Relaxed surfaces of TaCrN (P4/nmm)

Miller indices refer to the conventional cell with roughly a = 3.0 Å, c = 7.4 Å. A slab's termination, or an adsorbate's site, needn't be the most stable one. Unless it was free, the lattice is the bulk crystal's, which may come from another functional.

A (001) slab (4 Cr, 4 N and 4 Ta atoms), relaxed in r2SCAN:
12
Lattice="3.0017 0 0 0 3.0017 0 0 0 27.7295" pbc="T T F"
N 0.75 0.75 7.449
Ta 2.251 2.251 7.847
Cr 0.75 0.75 9.545
Cr 2.251 2.251 10.812
Ta 0.75 0.75 12.536
N 2.251 2.251 12.884
N 0.75 0.75 14.844
Ta 2.251 2.251 15.193
Cr 0.75 0.75 16.917
Cr 2.251 2.251 18.185
Ta 0.75 0.75 19.883
N 2.251 2.251 20.282
